Relaxed structures from a DFT study of gaseous AlH(NHtBu); name: (tert-butylamido)hydridoaluminium

They can include metastable forms and fragments. An ion may have rearranged or come apart. Learned potentials proposed many of the starting structures.

The neutral form of AlH(NHtBu) (1 Al, 4 C, 11 H and 1 N atoms, doublet), relaxed in ωB97X-D3(BJ):
17
pbc="F F F"
Al 0.811 -0.894 -2.518
H 1.953 -0.433 -3.55
C -0.802 1.387 0.319
C -0.064 0.048 0.167
C -1.082 -1.085 0.02
C 0.812 -0.203 1.404
N 0.778 0.084 -1.032
H -1.44 1.575 -0.559
H -0.082 2.219 0.4
H -1.434 1.397 1.222
H -1.734 -1.143 0.905
H -0.575 -2.057 -0.093
H -1.722 -0.927 -0.864
H 0.208 -0.221 2.326
H 1.568 0.592 1.51
H 1.34 -1.165 1.311
H 1.467 0.826 -0.968

The cation of AlH(NHtBu) (1 Al, 4 C, 11 H and 1 N atoms, charge +1, singlet), relaxed in ωB97X-D3(BJ):
17
pbc="F F F"
Al 0.661 -0.719 -2.107
H 0.622 -1.587 -3.385
C -0.824 1.416 0.417
C 0.065 0.191 0.196
C -0.772 -0.984 -0.351
C 0.783 -0.225 1.481
N 1.042 0.439 -0.897
H -1.352 1.699 -0.507
H -0.21 2.272 0.734
H -1.568 1.226 1.206
H -1.572 -1.329 0.319
H -0.155 -1.91 -0.499
H -1.333 -0.705 -1.282
H 0.061 -0.439 2.284
H 1.437 0.59 1.825
H 1.408 -1.117 1.319
H 1.707 1.182 -0.755

The anion of AlH(NHtBu) (1 Al, 4 C, 11 H and 1 N atoms, charge -1, singlet), relaxed in ωB97X-D3(BJ):
17
pbc="F F F"
Al -1.279 1.794 -1.997
H -1.949 2.247 -0.496
C 1.166 -1.244 -0.181
C 0.122 -0.123 -0.057
C 0.669 0.969 0.882
C -1.167 -0.703 0.557
N -0.16 0.443 -1.375
H 1.4 -1.692 0.801
H 0.792 -2.045 -0.843
H 2.103 -0.851 -0.611
H -0.059 1.793 0.935
H 1.614 1.371 0.479
H 0.852 0.584 1.902
H -1.555 -1.514 -0.082
H -0.997 -1.102 1.575
H -1.929 0.09 0.606
H 0.378 -0.017 -2.096
